Relaxed structures: Ta3Cr8Ga

One point defect at a time was put into Ta3Cr8Ga: Cr vacancy (site 1 of 4); Cr vacancy (site 2 of 4); Ta vacancy (next to 12 Cr, 3 Ga and 1 Ta). The perfect cell has 36 atoms. Its lattice was held, and the atoms relaxed.

Ta3Cr8Ga (P3m1), relaxed in r2SCAN:
{"group": "P3m1", "cell": {"a": 4.83, "c": 7.943}, "sites": [["Cr", "1b", "1/3", "2/3", 0.0572], ["Cr", "1b", "1/3", "2/3", 0.5569], ["Cr", "3d", 0.1642, 0.3285, 0.3064], ["Cr", "3d", 0.504, 0.0079, 0.8092], ["Ga", "1c", "2/3", "1/3", 0.1224], ["Ta", "1a", 0, 0, 0.619], ["Ta", "1a", 0, 0, 0.9991], ["Ta", "1c", "2/3", "1/3", 0.4945]]}

Ta3Cr8Ga (P3m1), relaxed in PBEsol:
{"group": "P3m1", "cell": {"a": 4.803, "c": 7.906}, "sites": [["Cr", "1b", "1/3", "2/3", 0.4428], ["Cr", "1b", "1/3", "2/3", 0.943], ["Cr", "3d", 0.1641, 0.3282, 0.6937], ["Cr", "3d", 0.5039, 0.0079, 0.1907], ["Ga", "1c", "2/3", "1/3", 0.8774], ["Ta", "1a", 0, 0, 0.0009], ["Ta", "1a", 0, 0, 0.3809], ["Ta", "1c", "2/3", "1/3", 0.5059]]}

Ta3Cr8Ga (P3m1), relaxed in r2SCAN+rVV10:
{"group": "P3m1", "cell": {"a": 4.818, "c": 7.923}, "sites": [["Cr", "1b", "1/3", "2/3", 0.443], ["Cr", "1b", "1/3", "2/3", 0.9428], ["Cr", "3d", 0.1642, 0.3284, 0.6937], ["Cr", "3d", 0.504, 0.008, 0.1907], ["Ga", "1c", "2/3", "1/3", 0.8776], ["Ta", "1a", 0, 0, 0.0009], ["Ta", "1a", 0, 0, 0.381], ["Ta", "1c", "2/3", "1/3", 0.5056]]}

A neutral Cr vacancy (site 1 of 4) in Ta3Cr8Ga (P3m1), 36-atom cell, relaxed in r2SCAN:
{"group": "P31m", "cell": {"a": 8.365, "c": 7.943}, "sites": [["Cr", "1a", 0, 0, 0.0583], ["Cr", "2b", "1/3", "2/3", 0.0583], ["Cr", "2b", "1/3", "2/3", 0.5562], ["Cr", "3c", 0, 0.1669, 0.8028], ["Cr", "3c", 0, 0.8355, 0.3122], ["Cr", "6d", 0.163, 0.4954, 0.8094], ["Cr", "6d", 0.1631, 0.6684, 0.3061], ["Ga", "3c", 0, 0.334, 0.1227], ["Ta", "3c", 0, 0.336, 0.4955], ["Ta", "3c", 0, 0.6645, 0.619], ["Ta", "3c", 0, 0.6684, 0.9979]]}

A neutral Cr vacancy (site 1 of 4) in Ta3Cr8Ga (P3m1), 36-atom cell, relaxed in PBEsol:
{"group": "P31m", "cell": {"a": 8.319, "c": 7.906}, "sites": [["Cr", "1a", 0, 0, 0.9427], ["Cr", "2b", "1/3", "2/3", 0.4432], ["Cr", "2b", "1/3", "2/3", 0.9419], ["Cr", "3c", 0, 0.1644, 0.6885], ["Cr", "3c", 0, 0.8334, 0.1971], ["Cr", "6d", 0.1628, 0.6677, 0.1905], ["Cr", "6d", 0.1631, 0.4948, 0.6937], ["Ga", "3c", 0, 0.6662, 0.8773], ["Ta", "3c", 0, 0.3319, 0.0019], ["Ta", "3c", 0, 0.3352, 0.381], ["Ta", "3c", 0, 0.6642, 0.5049]]}

A neutral Cr vacancy (site 1 of 4) in Ta3Cr8Ga (P3m1), 36-atom cell, relaxed in r2SCAN+rVV10:
{"group": "P31m", "cell": {"a": 8.345, "c": 7.923}, "sites": [["Cr", "1a", 0, 0, 0.0584], ["Cr", "2b", "1/3", "2/3", 0.0583], ["Cr", "2b", "1/3", "2/3", 0.5563], ["Cr", "3c", 0, 0.1668, 0.8026], ["Cr", "3c", 0, 0.8356, 0.3125], ["Cr", "6d", 0.1629, 0.4954, 0.8095], ["Cr", "6d", 0.1631, 0.6684, 0.3059], ["Ga", "3c", 0, 0.3339, 0.1226], ["Ta", "3c", 0, 0.336, 0.4954], ["Ta", "3c", 0, 0.6646, 0.619], ["Ta", "3c", 0, 0.6685, 0.998]]}

A neutral Cr vacancy (site 2 of 4) in Ta3Cr8Ga (P3m1), 36-atom cell, relaxed in r2SCAN:
{"group": "P31m", "cell": {"a": 8.365, "c": 7.943}, "sites": [["Cr", "1a", 0, 0, 0.5541], ["Cr", "2b", "1/3", "2/3", 0.0573], ["Cr", "2b", "1/3", "2/3", 0.5591], ["Cr", "3c", 0, 0.1638, 0.8194], ["Cr", "3c", 0, 0.8335, 0.2928], ["Cr", "6d", 0.16, 0.4937, 0.8097], ["Cr", "6d", 0.1652, 0.6693, 0.307], ["Ga", "3c", 0, 0.3381, 0.1238], ["Ta", "3c", 0, 0.3316, 0.4929], ["Ta", "3c", 0, 0.6623, 0.9988], ["Ta", "3c", 0, 0.6684, 0.6199]]}

A neutral Cr vacancy (site 2 of 4) in Ta3Cr8Ga (P3m1), 36-atom cell, relaxed in PBEsol:
{"group": "P31m", "cell": {"a": 8.319, "c": 7.906}, "sites": [["Cr", "1a", 0, 0, 0.4458], ["Cr", "2b", "1/3", "2/3", 0.4412], ["Cr", "2b", "1/3", "2/3", 0.9423], ["Cr", "3c", 0, 0.1661, 0.706], ["Cr", "3c", 0, 0.8363, 0.1815], ["Cr", "6d", 0.1603, 0.6663, 0.1902], ["Cr", "6d", 0.1648, 0.4955, 0.693], ["Ga", "3c", 0, 0.6626, 0.8762], ["Ta", "3c", 0, 0.3316, 0.3803], ["Ta", "3c", 0, 0.3372, 0.0016], ["Ta", "3c", 0, 0.668, 0.5069]]}

A neutral Cr vacancy (site 2 of 4) in Ta3Cr8Ga (P3m1), 36-atom cell, relaxed in r2SCAN+rVV10:
{"group": "P31m", "cell": {"a": 8.345, "c": 7.923}, "sites": [["Cr", "1a", 0, 0, 0.554], ["Cr", "2b", "1/3", "2/3", 0.0573], ["Cr", "2b", "1/3", "2/3", 0.559], ["Cr", "3c", 0, 0.1638, 0.8199], ["Cr", "3c", 0, 0.8337, 0.2924], ["Cr", "6d", 0.16, 0.4937, 0.8098], ["Cr", "6d", 0.1651, 0.6693, 0.307], ["Ga", "3c", 0, 0.3381, 0.1238], ["Ta", "3c", 0, 0.3316, 0.4929], ["Ta", "3c", 0, 0.6625, 0.9988], ["Ta", "3c", 0, 0.6686, 0.6199]]}

A neutral Ta vacancy (next to 12 Cr, 3 Ga and 1 Ta) in Ta3Cr8Ga (P3m1), 36-atom cell, relaxed in r2SCAN:
{"group": "P31m", "cell": {"a": 8.365, "c": 7.943}, "sites": [["Cr", "3c", 0, 0.1623, 0.3066], ["Cr", "3c", 0, 0.3302, 0.0548], ["Cr", "3c", 0, 0.3337, 0.5562], ["Cr", "3c", 0, 0.5038, 0.813], ["Cr", "6d", 0.162, 0.8304, 0.8086], ["Cr", "6d", 0.1709, 0.502, 0.3058], ["Ga", "3c", 0, 0.6687, 0.1217], ["Ta", "1a", 0, 0, 0.6197], ["Ta", "2b", "1/3", "2/3", 0.0001], ["Ta", "2b", "1/3", "2/3", 0.6186], ["Ta", "3c", 0, 0.666, 0.4959]]}

A neutral Ta vacancy (next to 12 Cr, 3 Ga and 1 Ta) in Ta3Cr8Ga (P3m1), 36-atom cell, relaxed in PBEsol:
{"group": "P31m", "cell": {"a": 8.319, "c": 7.906}, "sites": [["Cr", "3c", 0, 0.496, 0.187], ["Cr", "3c", 0, 0.6665, 0.4438], ["Cr", "3c", 0, 0.6687, 0.945], ["Cr", "3c", 0, 0.8376, 0.6942], ["Cr", "6d", 0.1622, 0.3315, 0.1908], ["Cr", "6d", 0.1708, 0.6685, 0.6945], ["Ga", "3c", 0, 0.3294, 0.8784], ["Ta", "1a", 0, 0, 0.3803], ["Ta", "2b", "1/3", "2/3", 0.3811], ["Ta", "2b", "1/3", "2/3", 0.9995], ["Ta", "3c", 0, 0.334, 0.5043]]}

A neutral Ta vacancy (next to 12 Cr, 3 Ga and 1 Ta) in Ta3Cr8Ga (P3m1), 36-atom cell, relaxed in r2SCAN+rVV10:
{"group": "P31m", "cell": {"a": 8.345, "c": 7.923}, "sites": [["Cr", "3c", 0, 0.1622, 0.3061], ["Cr", "3c", 0, 0.3301, 0.0549], ["Cr", "3c", 0, 0.3337, 0.5562], ["Cr", "3c", 0, 0.5038, 0.813], ["Cr", "6d", 0.1618, 0.8305, 0.8089], ["Cr", "6d", 0.1708, 0.502, 0.3057], ["Ga", "3c", 0, 0.6688, 0.1216], ["Ta", "1a", 0, 0, 0.6198], ["Ta", "2b", "1/3", "2/3", 0.0002], ["Ta", "2b", "1/3", "2/3", 0.6186], ["Ta", "3c", 0, 0.666, 0.4958]]}
